Relaxed point defects in Sc9K2NaIn6Se18 (Cmcm)

Each is one defect in a periodic cell, named by the atoms that it adds and removes. Nearby atoms may have rearranged, and its site needn't be the most stable one. Unless it was free, the lattice is the bulk crystal's, which may come from another functional.

One interstitial Sc atom (In12K4Na2Sc19Se36, charge +2, atomic moments summing to 0.7 μB), relaxed in r2SCAN+rVV10:
73
Lattice="-11.7165 0 0 -5.8582 10.1497 0 0 0 -15.0931" pbc="T T T"
Se -5.679 5.677 -13.655
Se -15.592 9.004 -13.672
Se -7.7 1.992 -13.553
Se -11.742 2.211 -13.555
Se -3.889 2.213 -13.553
Se -13.677 5.674 -13.65
Se -9.926 5.833 -13.647
Se -11.723 9.039 -13.615
Se -7.818 9.051 -13.613
Sc -7.866 4.476 -13.348
In -3.853 4.509 -11.362
In -13.654 7.924 -11.428
In -9.789 7.978 -11.365
In -9.747 1.047 -11.297
Na -5.813 1.089 -11.326
In -1.958 1.11 -11.27
K -11.73 4.531 -11.334
K -5.838 7.9 -11.335
In -7.782 4.536 -10.469
Se -11.704 2.232 -9.085
Se -7.791 2.212 -9.085
Se -3.952 2.242 -9.112
Se -13.692 5.681 -9.053
Se -11.725 9.048 -9.097
Se -5.827 5.639 -9.001
Se -9.773 5.678 -9.025
Se -15.597 9.015 -9.031
Se -7.835 9.012 -9.044
Sc -3.916 0.001 -7.557
Sc -1.972 3.381 -7.603
Sc -5.86 10.142 -7.558
Sc -5.82 3.342 -7.491
Sc -9.792 3.36 -7.529
Sc -15.567 6.797 -7.489
Sc -11.762 6.813 -7.538
Sc -7.827 6.816 -7.474
Sc -13.662 10.101 -7.521
Se -1.972 1.136 -6.097
Se -11.719 4.538 -6.071
Se -7.825 4.489 -6.093
Se -9.731 1.124 -6.042
Se -5.874 1.103 -5.972
Se -3.882 4.491 -6.043
Se -13.64 7.909 -5.969
Se -9.799 7.897 -5.971
Se -5.855 7.906 -6.02
In -9.782 5.574 -3.871
K -11.755 2.248 -3.804
In -3.875 2.212 -3.828
In -7.86 2.295 -3.838
In -13.666 5.612 -3.825
In -15.663 9.036 -3.811
Na -11.718 9.044 -3.832
In -7.833 9.096 -3.815
K -5.944 5.574 -3.749
Se -5.836 1.074 -1.656
Se -13.655 7.91 -1.712
Se -9.809 7.943 -1.668
Se -9.744 1.083 -1.58
Se -11.753 4.543 -1.568
Se -3.831 4.49 -1.585
Se -5.834 7.941 -1.595
Se -1.965 1.13 -1.508
Se -7.785 4.495 -1.181
Sc -5.631 3.232 -0.16
Sc -7.847 7.003 -0.182
Sc -9.925 3.283 -0.082
Sc -15.534 6.808 -0.122
Sc -11.787 6.831 -0.125
Sc -13.669 10.074 -0.113
Sc -11.709 0.009 -0.04
Sc -3.9 -0.001 -0.039
Sc -13.65 3.369 -0.007

One interstitial In atom (In13K4Na2Sc18Se36, charge +3), relaxed in r2SCAN+rVV10:
73
Lattice="-11.7165 0 0 -5.8582 10.1497 0 0 0 -15.0931" pbc="T T T"
Se -13.684 5.69 -13.673
Se -9.81 5.686 -13.712
Se -5.771 5.683 -13.743
Se -15.576 9.003 -13.7
Se -7.793 2.135 -13.62
Se -11.702 2.239 -13.604
Se -3.961 2.246 -13.576
Se -11.738 9.035 -13.625
Se -7.832 8.991 -13.643
In -7.772 4.52 -12.675
In -9.801 1.022 -11.366
Na -5.821 1.056 -11.354
In -3.835 4.498 -11.385
K -11.744 4.555 -11.36
In -13.663 7.925 -11.351
K -5.81 7.906 -11.36
In -9.783 7.978 -11.376
In -1.954 1.113 -11.341
In -7.769 4.519 -10.042
Se -7.802 2.139 -9.092
Se -11.701 2.237 -9.118
Se -3.966 2.25 -9.148
Se -11.735 9.035 -9.094
Se -7.837 9.003 -9.08
Se -13.691 5.698 -9.047
Se -9.814 5.688 -9.017
Se -5.767 5.688 -8.98
Se -15.581 9.001 -9.02
Sc -3.907 0.007 -7.585
Sc -0.009 0 -7.591
Sc -1.967 3.371 -7.634
Sc -9.841 3.33 -7.486
Sc -5.784 3.316 -7.45
Sc -11.784 6.825 -7.5
Sc -13.659 10.071 -7.484
Sc -15.536 6.812 -7.445
Sc -7.835 6.86 -7.433
Se -9.749 1.098 -6.053
Se -1.97 1.137 -6.123
Se -11.744 4.53 -6.081
Se -7.83 4.482 -6.116
Se -5.851 1.089 -5.981
Se -3.858 4.478 -6.045
Se -9.8 7.92 -5.982
Se -5.856 7.934 -6.022
Se -13.633 7.906 -5.91
K -11.756 2.248 -3.815
In -3.867 2.207 -3.817
In -7.835 2.276 -3.81
In -13.653 5.566 -3.811
In -9.786 5.604 -3.825
K -5.884 5.607 -3.816
In -15.681 9.064 -3.819
Na -11.668 9.067 -3.816
In -7.841 9.107 -3.818
Se -13.627 7.911 -1.714
Se -9.748 1.104 -1.575
Se -5.84 1.091 -1.647
Se -3.858 4.489 -1.581
Se -9.798 7.928 -1.65
Se -5.842 7.935 -1.605
Se -1.966 1.135 -1.505
Se -11.736 4.535 -1.549
Se -7.823 4.479 -1.511
Sc -5.778 3.317 -0.174
Sc -15.526 6.816 -0.179
Sc -7.832 6.859 -0.209
Sc -9.837 3.331 -0.141
Sc -11.779 6.828 -0.129
Sc -13.659 10.076 -0.15
Sc -3.9 0.005 -0.038
Sc -0.006 0 -0.036
Sc -1.963 3.368 -0.001

One interstitial In atom (In13K4Na2Sc18Se36, charge +1), loosely relaxed in r2SCAN+rVV10:
73
Lattice="-11.7165 0 0 -5.8582 10.1497 0 0 0 -15.0931" pbc="T T T"
Sc -5.85 3.364 -15.086
Sc -13.694 3.457 -15.074
Sc -9.729 3.458 -15.078
Se -5.859 5.627 -13.658
Se -15.648 9.024 -13.7
Se -7.786 9.02 -13.705
Se -11.711 2.336 -13.639
Se -9.734 5.747 -13.589
Se -13.69 5.756 -13.564
Se -11.717 9.121 -13.633
Se -7.816 2.253 -13.526
Se -3.896 2.257 -13.537
In -2.855 0.368 -11.311
In -8.976 0.472 -11.335
In -11.797 0.983 -11.316
Na -5.871 1.33 -11.318
In -3.905 4.518 -11.333
K -11.698 4.564 -11.321
In -7.781 4.555 -11.309
K -5.862 7.763 -11.319
In -13.388 7.941 -11.298
In -10.133 7.894 -11.34
Se -7.816 2.27 -9.117
Se -3.888 2.264 -9.105
Se -13.69 5.772 -9.079
Se -9.725 5.754 -9.057
Se -11.707 2.339 -9.005
Se -5.849 5.633 -8.985
Se -11.706 9.13 -9.013
Se -15.642 9.032 -8.941
Se -7.788 9.03 -8.931
Sc -5.849 3.372 -7.557
Sc -13.689 3.46 -7.57
Sc -9.732 3.463 -7.562
Sc -7.814 0.032 -7.482
Sc -3.892 0.038 -7.468
Sc -15.621 6.798 -7.474
Sc -11.705 6.847 -7.521
Sc -7.796 6.795 -7.475
Sc -11.715 0.043 -7.447
Se -11.716 4.588 -6.083
Se -5.856 1.143 -5.964
Se -9.726 1.205 -6.024
Se -1.975 1.215 -6.024
Se -7.813 4.504 -6.046
Se -3.88 4.508 -6.048
Se -13.641 7.938 -5.951
Se -5.852 7.951 -5.959
Se -9.774 7.932 -5.937
K -11.715 2.35 -3.776
In -7.804 2.289 -3.769
In -3.916 2.283 -3.775
K -5.85 5.625 -3.776
In -13.645 5.676 -3.776
In -9.802 5.659 -3.772
In -15.613 9.091 -3.775
Na -11.716 9.071 -3.775
In -7.827 9.111 -3.772
Se -5.852 1.134 -1.582
Se -13.641 7.937 -1.598
Se -9.78 7.94 -1.615
Se -5.849 7.944 -1.587
Se -9.735 1.204 -1.529
Se -1.972 1.213 -1.522
Se -7.812 4.503 -1.503
Se -3.886 4.509 -1.501
Se -11.716 4.582 -1.469
Sc -11.718 0.039 -0.098
Sc -7.823 0.027 -0.073
Sc -3.887 0.032 -0.072
Sc -15.621 6.792 -0.069
Sc -7.804 6.791 -0.077
Sc -11.711 6.844 -0.033

Se in place of one K atom (In12K3Na2Sc18Se37, charge -1), relaxed in r2SCAN+rVV10:
72
Lattice="-11.7165 0 0 -5.8582 10.1497 0 0 0 -15.0931" pbc="T T T"
Sc -11.713 0.022 -15.082
Se -5.866 5.658 -13.903
Se -13.714 5.711 -13.671
Se -9.73 5.713 -13.68
Se -7.744 2.25 -13.633
Se -3.981 2.25 -13.629
Se -11.718 2.278 -13.56
Se -15.621 9.018 -13.636
Se -7.809 9.024 -13.632
Se -11.719 9.053 -13.555
In -9.782 1.146 -11.32
Na -5.845 1.068 -11.32
In -1.939 1.172 -11.328
In -8.238 4.213 -11.328
In -3.493 4.221 -11.326
K -11.716 4.679 -11.326
Se -5.867 5.783 -11.342
In -13.887 7.928 -11.324
In -9.469 7.907 -11.321
Se -11.708 2.279 -9.093
Se -11.711 9.057 -9.1
Se -7.742 2.256 -9.019
Se -3.975 2.252 -9.022
Se -13.715 5.717 -8.982
Se -9.723 5.716 -8.974
Se -15.616 9.024 -9.019
Se -7.811 9.033 -9.019
Se -5.857 5.661 -8.751
Sc -11.708 0.023 -7.569
Sc -1.965 3.4 -7.555
Sc -3.915 -0.001 -7.536
Sc -9.742 3.404 -7.548
Sc -11.719 6.823 -7.542
Sc -13.653 10.147 -7.542
Sc -5.855 3.333 -7.418
Sc -15.581 6.853 -7.435
Sc -7.849 6.856 -7.439
Se -9.748 1.15 -6.055
Se -1.961 1.152 -6.063
Se -11.718 4.543 -6.071
Se -7.847 4.514 -5.981
Se -3.86 4.509 -5.981
Se -5.858 7.985 -5.956
Se -5.861 1.092 -5.923
Se -13.621 7.949 -5.925
Se -9.803 7.943 -5.923
In -3.885 2.244 -3.774
K -11.725 2.286 -3.781
In -7.853 2.262 -3.776
In -9.832 5.639 -3.775
In -13.623 5.653 -3.783
K -5.856 5.67 -3.779
In -15.619 9.102 -3.781
Na -11.721 9.064 -3.781
In -7.845 9.125 -3.79
Se -5.857 1.086 -1.639
Se -7.849 4.517 -1.578
Se -3.862 4.508 -1.579
Se -13.623 7.952 -1.631
Se -9.811 7.952 -1.633
Se -5.859 7.989 -1.599
Se -9.754 1.154 -1.504
Se -1.963 1.155 -1.492
Se -11.717 4.542 -1.489
Sc -5.86 3.323 -0.141
Sc -15.579 6.85 -0.127
Sc -7.862 6.857 -0.127
Sc -3.913 0 -0.015
Sc -9.743 3.404 -0.011
Sc -1.971 3.396 -0.003
Sc -11.724 6.822 -0.016
Sc -13.662 10.147 -0.017

Se in place of one K atom (In12K3Na2Sc18Se37, charge -3), loosely relaxed in r2SCAN+rVV10:
72
Lattice="-11.7165 0 0 -5.8582 10.1497 0 0 0 -15.0931" pbc="T T T"
Sc -9.778 3.376 -15.087
Se -5.893 5.631 -13.687
Se -13.804 5.705 -13.729
Se -9.724 5.654 -13.722
Se -15.697 9.031 -13.736
Se -7.805 9.01 -13.747
Se -11.737 2.244 -13.615
Se -3.963 2.215 -13.587
Se -7.825 2.219 -13.535
Se -11.715 9.024 -13.543
In -9.647 7.764 -11.46
In -13.636 7.976 -11.363
In -9.803 1.036 -11.302
In -1.982 1.116 -11.292
Na -5.822 1.198 -11.323
In -13.508 4.105 -11.341
In -7.906 4.614 -11.289
K -5.832 7.823 -11.307
Se -11.716 6.081 -10.865
Se -7.82 2.214 -9.087
Se -11.749 9.132 -9.147
Se -3.979 2.198 -9.04
Se -11.738 2.257 -9.025
Se -9.458 5.536 -8.869
Se -14.126 5.558 -8.911
Se -5.909 5.625 -8.911
Se -15.712 9.026 -8.91
Se -7.829 8.993 -8.897
Sc -11.783 6.61 -8.109
Sc -0.054 0.03 -7.483
Sc -9.748 3.344 -7.519
Sc -5.891 3.342 -7.525
Sc -2.049 3.334 -7.53
Sc -13.692 10.107 -7.534
Sc -9.817 10.109 -7.522
Sc -7.788 6.763 -7.355
Sc -4.036 6.801 -7.364
Se -11.77 4.562 -6.184
Se -13.617 7.851 -6.061
Se -9.759 1.106 -5.992
Se -5.909 1.068 -5.969
Se -2.036 1.128 -5.981
Se -9.914 7.843 -6.028
Se -7.833 4.416 -5.904
Se -3.954 4.438 -5.918
Se -5.908 7.983 -5.826
In -9.896 5.649 -3.899
In -13.636 5.674 -3.915
In -4 2.215 -3.761
K -11.742 2.322 -3.804
In -15.529 9.032 -3.838
Na -11.755 9.018 -3.829
In -8.01 9.059 -3.842
In -7.817 2.22 -3.749
K -5.9 5.611 -3.738
Se -5.891 7.953 -1.673
Se -9.752 1.145 -1.552
Se -5.89 1.076 -1.552
Se -2.012 1.162 -1.564
Se -7.85 4.444 -1.556
Se -3.931 4.463 -1.561
Se -13.653 7.914 -1.59
Se -9.852 7.902 -1.618
Se -11.75 4.508 -1.497
Sc -0.035 0.02 -0.098
Sc -7.817 6.755 -0.132
Sc -3.99 6.786 -0.133
Sc -3.919 0.001 -0.033
Sc -5.884 3.354 0
Sc -2.004 3.377 -0.003
Sc -11.74 6.764 -0.012
Sc -13.703 10.135 -0.022

Se in place of one K atom (In12K3Na2Sc18Se37, charge -2, atomic moments summing to 0.7 μB), loosely relaxed in r2SCAN+rVV10:
72
Lattice="-11.7165 0 0 -5.8582 10.1497 0 0 0 -15.0931" pbc="T T T"
Sc -9.772 3.384 -15.079
Se -5.884 5.624 -13.681
Se -13.78 5.692 -13.709
Se -9.726 5.656 -13.682
Se -15.651 9.015 -13.663
Se -7.795 9.013 -13.741
Se -3.957 2.222 -13.585
Se -11.743 2.261 -13.607
Se -7.822 2.226 -13.531
Se -11.722 9.019 -13.526
In -9.643 7.851 -11.491
In -13.582 7.9 -11.384
In -9.869 1.14 -11.301
In -2.032 1.054 -11.3
Na -5.828 1.228 -11.317
In -13.518 4.058 -11.333
In -7.835 4.58 -11.317
K -5.842 7.808 -11.309
Se -11.658 6.057 -10.778
Se -11.775 9.13 -9.156
Se -7.827 2.224 -9.096
Se -3.986 2.202 -9.044
Se -11.764 2.266 -9.038
Se -15.673 9.019 -8.975
Se -9.493 5.534 -8.941
Se -14.129 5.555 -8.913
Se -5.921 5.621 -8.925
Se -7.832 9.006 -8.925
Sc -11.797 6.624 -8.043
Sc -0.048 0.026 -7.516
Sc -9.77 3.326 -7.536
Sc -5.898 3.345 -7.529
Sc -2.063 3.337 -7.516
Sc -13.695 10.114 -7.54
Sc -9.825 10.117 -7.533
Sc -7.791 6.778 -7.391
Sc -4.031 6.803 -7.378
Se -11.774 4.554 -6.174
Se -9.919 7.84 -6.055
Se -13.632 7.86 -6.054
Se -9.761 1.103 -6.011
Se -5.913 1.075 -5.966
Se -2.032 1.11 -5.996
Se -7.871 4.434 -5.948
Se -3.967 4.442 -5.916
Se -5.918 7.988 -5.866
In -13.644 5.667 -3.897
In -9.894 5.657 -3.895
In -7.824 2.227 -3.763
In -3.984 2.215 -3.765
K -11.736 2.309 -3.802
In -15.547 9.029 -3.811
Na -11.751 9.006 -3.825
In -8.004 9.052 -3.839
K -5.921 5.626 -3.746
Se -5.892 1.081 -1.556
Se -1.996 1.14 -1.555
Se -7.854 4.445 -1.557
Se -3.927 4.47 -1.564
Se -13.651 7.916 -1.582
Se -9.846 7.904 -1.599
Se -5.883 7.961 -1.637
Se -9.745 1.14 -1.529
Se -11.741 4.513 -1.495
Sc -11.726 0.022 -0.065
Sc -7.817 6.747 -0.116
Sc -3.972 6.778 -0.116
Sc -3.915 0.008 -0.029
Sc -5.883 3.357 -0.007
Sc -2.002 3.372 -0.017
Sc -11.73 6.758 -0.011
Sc -13.696 10.135 -0.01

Se in place of one Na atom (In12K4NaSc18Se37, charge -1), relaxed in r2SCAN+rVV10:
72
Lattice="-11.7165 0 0 -5.8582 10.1497 0 0 0 -15.0931" pbc="T T T"
Sc -1.955 3.387 -15.089
Se -7.792 2.225 -13.881
Se -11.663 2.272 -13.662
Se -9.746 5.622 -13.683
Se -5.821 5.579 -13.707
Se -15.535 9.021 -13.691
Se -3.916 2.231 -13.622
Se -13.665 5.657 -13.609
Se -11.688 9.026 -13.639
Se -7.782 8.991 -13.596
In -10.33 0.822 -11.324
In -1.912 1.033 -11.316
Se -7.761 2.054 -11.303
In -3.987 4.284 -11.347
K -11.692 4.535 -11.324
In -7.802 4.907 -11.337
K -5.705 7.757 -11.323
In -9.718 7.913 -11.337
In -13.489 8.255 -11.301
Se -7.784 9.005 -9.054
Se -3.902 2.237 -9.03
Se -11.663 2.272 -8.991
Se -9.735 5.621 -8.971
Se -5.817 5.571 -8.954
Se -13.666 5.673 -9.043
Se -15.528 9.012 -8.951
Se -11.681 9.032 -9.006
Se -7.804 2.21 -8.758
Sc -13.66 3.396 -7.564
Sc -5.767 3.347 -7.453
Sc -15.573 6.746 -7.506
Sc -7.786 6.749 -7.495
Sc -11.698 6.772 -7.524
Sc -17.533 10.14 -7.516
Sc -9.723 10.141 -7.533
Sc -9.788 3.406 -7.424
Sc -13.597 10.069 -7.407
Se -9.727 1.088 -5.956
Se -1.928 1.116 -6.048
Se -11.727 4.539 -5.989
Se -7.797 4.496 -5.977
Se -3.832 4.484 -5.986
Se -9.738 7.894 -5.961
Se -5.837 7.906 -6.019
Se -5.783 1.074 -5.898
Se -13.614 7.848 -5.909
In -7.787 2.247 -3.775
In -3.845 2.209 -3.776
K -11.733 2.252 -3.776
In -13.634 5.612 -3.77
In -9.756 5.641 -3.776
K -5.81 5.653 -3.78
In -15.638 9.013 -3.773
Na -11.669 8.99 -3.777
In -7.798 9.048 -3.779
Se -5.779 1.068 -1.654
Se -9.732 1.09 -1.595
Se -11.729 4.532 -1.559
Se -7.796 4.502 -1.588
Se -3.834 4.497 -1.57
Se -13.612 7.864 -1.648
Se -9.746 7.903 -1.6
Se -1.93 1.113 -1.503
Se -5.835 7.903 -1.537
Sc -5.776 3.345 -0.121
Sc -9.778 3.399 -0.13
Sc -7.798 6.749 -0.068
Sc -13.604 10.076 -0.129
Sc -15.567 6.755 -0.046
Sc -11.707 6.773 -0.038
Sc -17.537 10.139 -0.042
Sc -9.724 10.135 -0.014

Se in place of one Na atom (In12K4NaSc18Se37, charge -3), loosely relaxed in r2SCAN+rVV10:
72
Lattice="-11.7165 0 0 -5.8582 10.1497 0 0 0 -15.0931" pbc="T T T"
Sc -11.716 0.017 -15.079
Se -7.824 2.26 -13.866
Se -3.887 2.264 -13.876
Se -11.728 8.984 -13.886
Se -5.852 5.588 -13.677
Se -15.569 9.034 -13.659
Se -11.715 2.242 -13.594
Se -13.676 5.657 -13.646
Se -9.76 5.659 -13.633
Se -7.874 9.045 -13.642
In -9.035 1.082 -11.334
Se -5.833 1.099 -11.319
In -2.563 1.134 -11.303
In -7.44 3.934 -11.303
In -4.277 3.879 -11.336
K -11.729 4.545 -11.323
K -5.85 7.865 -11.325
In -13.335 8.462 -11.316
In -10.12 8.543 -11.346
Se -11.721 2.243 -9.059
Se -5.856 5.593 -8.976
Se -13.683 5.666 -9.001
Se -9.762 5.662 -9.012
Se -15.568 9.037 -8.994
Se -7.881 9.053 -9.005
Se -7.845 2.269 -8.784
Se -3.892 2.268 -8.769
Se -11.722 8.98 -8.762
Sc -11.718 0.023 -7.573
Sc -13.622 3.406 -7.505
Sc -9.817 3.418 -7.51
Sc -11.717 6.719 -7.461
Sc -15.594 6.764 -7.517
Sc -7.839 6.764 -7.535
Sc -5.866 3.388 -7.388
Sc -13.673 10.135 -7.39
Sc -9.767 10.138 -7.384
Se -5.871 7.92 -6.077
Se -9.794 1.106 -5.972
Se -1.926 1.106 -5.978
Se -11.722 4.516 -5.951
Se -7.858 4.546 -5.968
Se -3.871 4.54 -5.954
Se -13.688 7.878 -5.878
Se -9.749 7.871 -5.882
Se -5.87 1.114 -5.81
K -11.722 2.272 -3.78
In -7.888 2.293 -3.779
In -3.859 2.272 -3.784
In -13.667 5.638 -3.775
In -9.788 5.626 -3.772
K -5.874 5.727 -3.778
In -15.721 9.024 -3.78
Na -11.728 8.986 -3.779
In -7.743 9.043 -3.775
Se -5.859 1.108 -1.746
Se -13.676 7.877 -1.678
Se -9.751 7.879 -1.673
Se -9.798 1.111 -1.584
Se -1.917 1.11 -1.578
Se -11.714 4.514 -1.6
Se -7.851 4.548 -1.584
Se -3.866 4.544 -1.604
Se -5.861 7.915 -1.48
Sc -5.857 3.385 -0.171
Sc -13.676 10.137 -0.172
Sc -9.757 10.14 -0.167
Sc -13.62 3.403 -0.053
Sc -11.712 6.719 -0.093
Sc -9.804 3.411 -0.037
Sc -15.583 6.761 -0.036
Sc -7.84 6.761 -0.021

Se in place of one Na atom (In12K4NaSc18Se37, charge -2, atomic moments summing to 0.7 μB), loosely relaxed in r2SCAN+rVV10:
72
Lattice="-11.7165 0 0 -5.8582 10.1497 0 0 0 -15.0931" pbc="T T T"
Sc -11.717 0.015 -15.079
Se -7.809 2.257 -13.806
Se -3.902 2.252 -13.813
Se -11.731 8.998 -13.833
Se -5.853 5.601 -13.668
Se -11.712 2.237 -13.578
Se -13.682 5.653 -13.625
Se -9.754 5.663 -13.612
Se -15.575 9.029 -13.641
Se -7.866 9.04 -13.629
In -9.165 1.081 -11.331
Se -5.853 1.078 -11.322
In -2.383 1.137 -11.299
In -4.222 3.996 -11.339
In -7.532 4.09 -11.31
K -11.718 4.541 -11.323
K -5.862 7.867 -11.324
In -13.43 8.288 -11.314
In -10.065 8.432 -11.349
Se -11.714 2.239 -9.07
Se -5.858 5.599 -8.987
Se -13.689 5.664 -9.026
Se -9.755 5.67 -9.033
Se -15.573 9.034 -9.009
Se -7.874 9.05 -9.016
Se -7.829 2.27 -8.84
Se -3.901 2.255 -8.828
Se -11.723 9.009 -8.823
Sc -11.72 0.019 -7.572
Sc -13.627 3.403 -7.526
Sc -9.81 3.42 -7.525
Sc -11.716 6.727 -7.491
Sc -15.594 6.766 -7.52
Sc -7.837 6.767 -7.535
Sc -5.86 3.392 -7.406
Sc -13.678 10.139 -7.407
Sc -9.761 10.138 -7.396
Se -5.867 7.92 -6.068
Se -9.79 1.116 -5.991
Se -1.929 1.119 -5.991
Se -11.722 4.525 -5.982
Se -7.858 4.535 -5.986
Se -3.865 4.53 -5.972
Se -13.674 7.878 -5.901
Se -9.761 7.869 -5.902
Se -5.871 1.117 -5.83
K -11.722 2.282 -3.779
In -7.882 2.284 -3.776
In -3.864 2.266 -3.784
In -13.658 5.639 -3.775
In -9.789 5.622 -3.772
K -5.872 5.706 -3.778
In -15.696 9.027 -3.782
Na -11.723 8.998 -3.781
In -7.762 9.046 -3.773
Se -5.859 1.109 -1.723
Se -13.666 7.882 -1.658
Se -9.76 7.879 -1.657
Se -9.794 1.123 -1.565
Se -1.925 1.118 -1.562
Se -11.711 4.516 -1.571
Se -7.851 4.538 -1.569
Se -3.862 4.532 -1.585
Se -5.862 7.914 -1.486
Sc -5.856 3.389 -0.153
Sc -13.684 10.137 -0.153
Sc -11.713 6.722 -0.071
Sc -9.754 10.135 -0.149
Sc -13.626 3.396 -0.033
Sc -9.797 3.411 -0.02
Sc -15.582 6.764 -0.035
Sc -7.842 6.764 -0.019

Se in place of one Na atom (In12K4NaSc18Se37, charge -4, atomic moments summing to 0.5 μB), relaxed in r2SCAN+rVV10:
72
Lattice="-11.7165 0 0 -5.8582 10.1497 0 0 0 -15.0931" pbc="T T T"
Se -7.808 2.253 -13.918
Se -3.906 2.255 -13.919
Se -11.728 9 -13.918
Se -5.854 5.611 -13.727
Se -13.675 5.658 -13.669
Se -9.758 5.659 -13.66
Se -15.584 9.028 -13.702
Se -7.858 9.031 -13.691
Se -11.717 2.241 -13.619
In -8.916 1.098 -11.335
Se -5.842 1.109 -11.317
In -2.688 1.167 -11.313
In -7.412 3.838 -11.312
In -4.321 3.824 -11.331
K -11.713 4.539 -11.323
K -5.861 7.868 -11.325
In -13.291 8.509 -11.323
In -10.17 8.639 -11.334
Se -11.718 2.24 -9.033
Se -13.68 5.664 -8.979
Se -9.759 5.665 -8.985
Se -7.865 9.04 -8.955
Se -5.858 5.612 -8.927
Se -15.582 9.031 -8.949
Se -7.824 2.259 -8.731
Se -3.908 2.256 -8.729
Se -11.719 8.997 -8.729
Sc -11.719 0.013 -7.545
Sc -13.618 3.404 -7.501
Sc -9.816 3.417 -7.502
Sc -11.715 6.719 -7.456
Sc -15.597 6.768 -7.495
Sc -7.833 6.77 -7.502
Sc -5.862 3.396 -7.359
Sc -13.676 10.13 -7.364
Sc -9.758 10.131 -7.357
Se -9.796 1.11 -5.951
Se -1.924 1.114 -5.954
Se -5.866 7.921 -6.023
Se -11.723 4.517 -5.938
Se -7.864 4.544 -5.943
Se -3.861 4.541 -5.932
Se -13.68 7.872 -5.854
Se -9.758 7.865 -5.854
Se -5.868 1.111 -5.78
K -11.724 2.273 -3.778
In -7.889 2.286 -3.777
In -3.858 2.27 -3.784
In -13.665 5.635 -3.774
In -9.791 5.62 -3.773
K -5.871 5.705 -3.779
In -15.703 9.026 -3.779
Na -11.726 8.986 -3.779
In -7.759 9.046 -3.776
Se -5.857 1.105 -1.775
Se -13.668 7.871 -1.701
Se -9.76 7.872 -1.701
Se -9.801 1.117 -1.607
Se -1.921 1.116 -1.599
Se -11.715 4.516 -1.611
Se -7.859 4.548 -1.613
Se -3.861 4.544 -1.626
Se -5.863 7.917 -1.53
Sc -5.856 3.394 -0.201
Sc -13.681 10.131 -0.197
Sc -9.752 10.131 -0.19
Sc -13.619 3.403 -0.058
Sc -11.711 6.719 -0.098
Sc -15.587 6.767 -0.061
Sc -7.836 6.766 -0.051
Sc -11.718 0.01 -0.014
Sc -9.806 3.412 -0.048

Se in place of one Sc atom (In12K4Na2Sc17Se37, charge +1), relaxed in r2SCAN+rVV10:
72
Lattice="-11.7165 0 0 -5.8582 10.1497 0 0 0 -15.0931" pbc="T T T"
Sc -1.963 3.373 -15.061
Sc -11.683 6.741 -15.089
Sc -5.855 10.14 -15.084
Sc -9.758 3.379 -15.041
Se -11.728 2.225 -13.554
Se -3.931 2.217 -13.55
Se -5.829 5.624 -13.619
Se -13.681 5.659 -13.603
Se -9.733 5.657 -13.561
Se -15.576 9.015 -13.633
Se -7.817 9.003 -13.575
Se -11.732 9.064 -13.572
Se -7.768 2.208 -13.497
In -9.757 1.086 -11.316
Na -5.844 1.11 -11.295
In -1.955 1.122 -11.324
In -7.762 4.434 -11.317
K -11.745 4.512 -11.318
In -3.911 4.484 -11.314
In -13.67 7.906 -11.3
K -5.846 7.869 -11.307
In -9.815 7.922 -11.221
Se -11.732 2.226 -9.058
Se -7.804 2.238 -9.092
Se -3.946 2.239 -9.084
Se -9.744 5.662 -9.09
Se -7.863 9.016 -9.058
Se -11.733 9.05 -9.099
Se -5.872 5.59 -9.033
Se -13.714 5.666 -9.042
Se -15.62 9.012 -9.034
Sc -9.769 3.372 -7.571
Sc -1.973 3.376 -7.575
Sc -11.731 6.785 -7.557
Sc -5.875 3.354 -7.523
Sc -7.827 6.763 -7.523
Sc -3.915 6.772 -7.509
Sc -13.682 10.143 -7.546
Sc -9.79 10.146 -7.534
Sc -5.876 10.142 -7.542
Se -9.755 1.117 -6.057
Se -11.737 4.541 -6.057
Se -5.886 1.092 -5.978
Se -2 1.132 -6.029
Se -7.849 4.485 -6.05
Se -3.872 4.483 -5.984
Se -13.66 7.905 -5.994
Se -9.793 7.889 -5.994
Se -5.88 7.909 -6.026
In -3.962 2.19 -3.833
K -11.686 2.259 -3.779
In -7.838 2.25 -3.769
In -9.793 5.626 -3.782
K -5.894 5.626 -3.764
In -13.628 5.71 -3.805
In -15.636 9.029 -3.772
Na -11.7 9.01 -3.807
In -7.829 9.029 -3.763
Se -5.86 1.062 -1.567
Se -13.604 7.932 -1.575
Se -9.761 7.888 -1.561
Se -1.944 1.129 -1.51
Se -11.698 4.504 -1.48
Se -7.823 4.471 -1.477
Se -3.876 4.477 -1.527
Se -5.853 7.908 -1.526
Se -9.701 1.112 -1.438
Sc -5.836 3.379 -0.003
Sc -15.605 6.755 -0.046
Sc -7.81 6.757 -0.028
Se -13.561 10.14 0
Sc -9.696 10.132 -0.009
